Relaxed structures: Pm-3m YZn(100) on I-42d CaGeN2(001)

5 cells of YZn(100) on 2 of CaGeN2(001), with [02-1] along [1-10]; the film is strained by −3.2% and −3.2% in the plane and +3.3% along its normal. The learned potential PET-MAD placed the film on the substrate, for up to three pairs of terminations. DFT then relaxed up to 6 Å on each side of the interface, with the rest of the substrate held and the rest of the film rigid, and the same atoms of each slab alone.

The interface (22 Ca, 22 Ge, 44 N, 20 Y and 20 Zn atoms), relaxed in r2SCAN+rVV10:
128
Lattice="5.4352 5.4352 0 -5.4352 5.4352 0 0 0 48" pbc="T T F"
N 0.778 1.96 7.312
N 0.778 7.395 7.312
Ca -2.644 2.735 7.697
Ca -2.644 8.17 7.697
Ge 0.262 0.447 7.985
Ge 0.262 5.882 7.985
N -4.08 4.582 8.697
N 1.355 4.582 8.697
N -1.347 6.315 8.788
N 4.088 6.315 8.788
Ca 0.104 2.784 9.633
Ca 0.104 8.219 9.633
Ge -2.701 5.411 9.656
Ge 2.734 5.411 9.656
N -1.802 4.009 10.475
N 3.634 4.009 10.475
N -3.622 6.72 10.612
N 1.813 6.72 10.612
Ca -0.022 5.439 11.436
Ca 5.413 5.439 11.436
Ge -2.707 8.123 11.43
Ge 2.728 8.123 11.43
N 1.351 3.634 12.278
N 1.351 9.069 12.278
N -1.369 1.785 12.352
N -1.369 7.22 12.352
Ge 0 2.718 13.196
Ca -2.718 5.435 13.196
Ca 2.718 5.435 13.196
Ge 0 8.153 13.196
N 0.928 1.359 14.079
N -0.929 4.076 14.079
N 0.928 6.794 14.079
N -0.929 9.512 14.079
Ge 0 0 14.963
Ca -2.718 2.718 14.963
Ca 2.718 2.718 14.963
Ge 0 5.435 14.963
N -4.076 4.507 15.846
N 1.359 4.507 15.846
N -1.359 6.364 15.846
N 4.076 6.364 15.846
Ca 0 2.718 16.729
Ge -2.718 5.435 16.729
Ge 2.718 5.435 16.729
Ca 0 8.153 16.729
N -1.789 4.076 17.613
N 3.646 4.076 17.613
N -3.646 6.794 17.613
N 1.789 6.794 17.613
Ca 0 0 18.496
Ge -2.718 2.718 18.496
Ge 2.718 2.718 18.496
Ca 0 5.435 18.496
N -1.359 1.789 19.38
N 1.359 3.646 19.38
N -1.359 7.224 19.38
N 1.359 9.081 19.38
Ge 0 2.718 20.263
Ca -2.718 5.435 20.263
Ca 2.718 5.435 20.263
Ge 0 8.153 20.263
N 0.956 6.786 21.084
N -0.94 9.511 21.141
N 0.911 1.345 21.16
N -0.902 4.04 21.236
Ge 5.406 5.418 22.041
Ge 0.052 5.473 22.021
Ca -2.706 8.116 22.045
Ca 2.603 8.164 22.268
N 1.446 4.565 22.913
N -1.297 6.375 22.904
N 4.099 6.336 23.025
N -4.194 4.549 23.078
Ca -0.006 2.828 23.45
Ge -2.705 5.492 23.78
Ge 2.694 5.486 23.929
Ca -0.184 8.159 24.129
N -3.536 7.067 24.399
N -1.811 3.999 24.49
N 1.753 6.853 24.748
Ca 0.014 0.364 25.152
N 3.527 4.335 25.187
Ca -0.124 5.378 25.476
Ge -2.803 2.862 25.682
Ge -2.755 8.082 25.852
N -1.031 7.351 26.275
N -1.343 1.94 26.651
Y 2.738 5.509 27.286
Y 0.129 9.005 27.711
Y 0.536 1.975 27.938
Y -1.6 6.568 28.259
Y -2.194 3.287 28.437
Zn 0.363 4.556 29.373
Zn 2.957 3.547 29.624
Zn 1.089 7.076 29.694
Zn -3.775 5.279 29.847
Zn 4.136 6.102 29.978
Y 0.887 2.059 31.572
Y -0.189 9.382 31.595
Y -2.349 3.037 31.74
Y -1.326 6.243 31.654
Y 1.962 5.232 31.85
Zn -0.197 4.108 33.507
Zn -3.458 5.195 33.507
Zn 4.152 6.282 33.507
Zn 0.89 7.369 33.507
Zn -2.371 8.456 33.507
Y 0.89 1.934 35.343
Y -2.371 3.021 35.343
Y 1.978 5.195 35.343
Y -1.284 6.282 35.343
Y -0.197 9.543 35.343
Zn -0.195 4.109 37.178
Zn -3.456 5.196 37.178
Zn 4.154 6.283 37.178
Zn 0.892 7.37 37.178
Zn -2.369 8.457 37.178
Y 0.889 1.929 39.015
Y -2.372 3.016 39.015
Y 1.976 5.19 39.015
Y -1.285 6.277 39.015
Y -0.198 9.538 39.015
Zn -0.195 4.104 40.732
Zn -3.456 5.191 40.732
Zn 4.153 6.278 40.732
Zn 0.892 7.365 40.732
Zn -2.369 8.452 40.732

The strained slab of Pm-3m YZn(100) alone (20 Y and 20 Zn atoms), relaxed in r2SCAN+rVV10:
40
Lattice="5.4352 5.4352 0 -5.4352 5.4352 0 0 0 25.92" pbc="T T F"
Y 0.9 1.891 6.694
Y -2.361 2.978 6.694
Y 1.987 5.152 6.694
Y -1.274 6.239 6.694
Y -0.187 9.5 6.694
Zn -0.187 4.066 8.401
Zn -3.448 5.153 8.401
Zn 4.161 6.24 8.401
Zn 0.9 7.327 8.401
Zn -2.361 8.414 8.401
Y 0.9 1.892 10.234
Y -2.361 2.979 10.234
Y 1.987 5.153 10.234
Y -1.274 6.24 10.234
Y -0.187 9.501 10.234
Zn -0.187 4.067 12.055
Zn -3.448 5.154 12.055
Zn 4.162 6.241 12.055
Zn 0.9 7.328 12.055
Zn -2.361 8.415 12.055
Y 0.9 1.892 13.89
Y -2.361 2.98 13.89
Y 1.988 5.154 13.89
Y -1.274 6.241 13.89
Y -0.187 9.502 13.89
Zn -0.185 4.068 15.726
Zn -3.446 5.155 15.726
Zn 4.164 6.242 15.726
Zn 0.902 7.329 15.726
Zn -2.359 8.416 15.726
Y 0.899 1.888 17.562
Y -2.362 2.975 17.562
Y 1.986 5.149 17.562
Y -1.275 6.236 17.562
Y -0.188 9.497 17.562
Zn -0.185 4.063 19.279
Zn -3.446 5.15 19.279
Zn 4.163 6.237 19.279
Zn 0.902 7.324 19.279
Zn -2.359 8.411 19.279

The interface (22 Ca, 22 Ge, 44 N, 20 Y and 20 Zn atoms), relaxed in r2SCAN+rVV10:
128
Lattice="5.4352 5.4352 0 -5.4352 5.4352 0 0 0 46.08" pbc="T T F"
N 0.778 1.96 6.699
N 0.778 7.395 6.699
Ca -2.644 2.735 7.085
Ca -2.644 8.17 7.085
Ge 0.262 0.447 7.373
Ge 0.262 5.882 7.373
N -4.08 4.582 8.085
N 1.355 4.582 8.085
N -1.347 6.315 8.175
N 4.088 6.315 8.175
Ca 0.104 2.784 9.021
Ge -2.701 5.411 9.044
Ge 2.734 5.411 9.044
Ca 0.104 8.219 9.021
N -1.802 4.009 9.863
N 3.634 4.009 9.863
N -3.622 6.72 9.999
N 1.813 6.72 9.999
Ca -0.022 5.439 10.824
Ca 5.413 5.439 10.824
Ge -2.707 8.123 10.817
Ge 2.728 8.123 10.817
N -1.369 1.785 11.739
N 1.351 3.634 11.666
N -1.369 7.22 11.739
N 1.351 9.069 11.666
Ge 0 2.718 12.583
Ca -2.718 5.435 12.583
Ca 2.718 5.435 12.583
Ge 0 8.153 12.583
N 0.928 1.359 13.467
N -0.929 4.076 13.467
N 0.928 6.794 13.467
N -0.929 9.512 13.467
Ge 0 0 14.35
Ca -2.718 2.718 14.35
Ca 2.718 2.718 14.35
Ge 0 5.435 14.35
N -4.076 4.507 15.234
N 1.359 4.507 15.234
N -1.359 6.364 15.234
N 4.076 6.364 15.234
Ca 0 2.718 16.117
Ge -2.718 5.435 16.117
Ge 2.718 5.435 16.117
Ca 0 8.153 16.117
N -1.789 4.076 17
N 3.646 4.076 17
N -3.646 6.794 17
N 1.789 6.794 17
Ca 0 0 17.884
Ge -2.718 2.718 17.884
Ge 2.718 2.718 17.884
Ca 0 5.435 17.884
N -1.359 1.789 18.767
N 1.359 3.646 18.767
N -1.359 7.224 18.767
N 1.359 9.081 18.767
Ge 0 2.718 19.65
Ca -2.718 5.435 19.65
Ca 2.718 5.435 19.65
Ge 0 8.153 19.65
N 0.939 6.78 20.483
N -0.942 9.535 20.479
N 0.916 1.378 20.602
N -0.908 4.067 20.606
Ge 0.033 5.483 21.433
Ge -0.017 10.827 21.435
Ca 2.673 8.136 21.472
Ca -2.586 8.144 21.651
N -4.118 4.432 22.317
N 1.379 4.599 22.373
N 4.077 6.309 22.399
N -1.233 6.335 22.477
Ca 0.007 2.758 22.757
Ge -2.735 5.368 23.166
Ge 2.73 5.413 23.327
N -3.675 6.866 23.73
Ca 0.087 8.189 23.707
N -1.79 3.884 23.888
N 3.592 3.961 24.108
N 1.993 6.69 24.519
Ca -0.159 5.412 24.695
Ca -0.176 0.457 24.77
Ge 2.521 2.586 24.988
Ge -2.527 2.864 25.292
N -1.38 7.191 25.86
N -1.127 1.983 26.36
Zn 2.447 5.917 26.498
Zn 0.679 3.037 26.596
Zn -1.005 9.08 26.592
Zn -3.958 4.324 26.693
Zn 0.037 5.452 27.424
Y -2.497 6.741 27.769
Y -0.383 0.435 28.171
Y -1.628 3.312 28.255
Y 0.709 7.84 28.795
Y 2.013 4.449 28.866
Zn -3.518 4.754 30.228
Zn -0.595 5.587 30.173
Zn 0.69 2.243 30.325
Zn 3.08 6.771 30.384
Zn -1.393 8.774 30.47
Y -1.421 3.443 32.191
Y 1.84 4.53 32.191
Y 5.101 5.617 32.191
Y -2.508 6.704 32.191
Y 0.753 7.791 32.191
Zn 0.753 2.356 34.027
Zn -3.595 4.53 34.027
Zn -0.334 5.617 34.027
Zn 2.927 6.704 34.027
Zn -1.421 8.878 34.027
Y -1.423 3.442 35.836
Y 1.838 4.529 35.836
Y 5.099 5.616 35.836
Y -2.511 6.704 35.836
Y 0.751 7.791 35.836
Zn 0.751 2.355 37.725
Zn -3.597 4.529 37.725
Zn -0.336 5.616 37.725
Zn 2.925 6.703 37.725
Zn -1.423 8.877 37.725
Y -1.429 3.44 39.441
Y 1.833 4.527 39.441
Y 5.094 5.614 39.441
Y -2.515 6.701 39.441
Y 0.746 7.788 39.441

The strained slab of Pm-3m YZn(100) alone (20 Y and 20 Zn atoms), relaxed in r2SCAN+rVV10:
40
Lattice="5.4352 5.4352 0 -5.4352 5.4352 0 0 0 25.92" pbc="T T F"
Zn 0.74 2.385 6.535
Zn -3.608 4.559 6.535
Zn -0.347 5.646 6.535
Zn 2.914 6.733 6.535
Zn -1.434 8.908 6.535
Y -1.434 3.472 8.312
Y 1.827 4.559 8.312
Y 5.088 5.646 8.312
Y -2.521 6.733 8.312
Y 0.74 7.82 8.312
Zn 0.741 2.386 10.179
Zn -3.607 4.56 10.179
Zn -0.346 5.647 10.179
Zn 2.915 6.734 10.179
Zn -1.433 8.908 10.179
Y -1.434 3.473 12.029
Y 1.828 4.56 12.029
Y 5.089 5.647 12.029
Y -2.521 6.734 12.029
Y 0.741 7.821 12.029
Zn 0.741 2.386 13.865
Zn -3.608 4.56 13.865
Zn -0.347 5.647 13.865
Zn 2.915 6.734 13.865
Zn -1.434 8.908 13.865
Y -1.436 3.472 15.674
Y 1.825 4.559 15.674
Y 5.086 5.646 15.674
Y -2.523 6.733 15.674
Y 0.738 7.82 15.674
Zn 0.739 2.384 17.563
Zn -3.609 4.558 17.563
Zn -0.348 5.645 17.563
Zn 2.913 6.732 17.563
Zn -1.435 8.906 17.563
Y -1.441 3.469 19.279
Y 1.82 4.556 19.279
Y 5.081 5.643 19.279
Y -2.528 6.731 19.279
Y 0.733 7.818 19.279
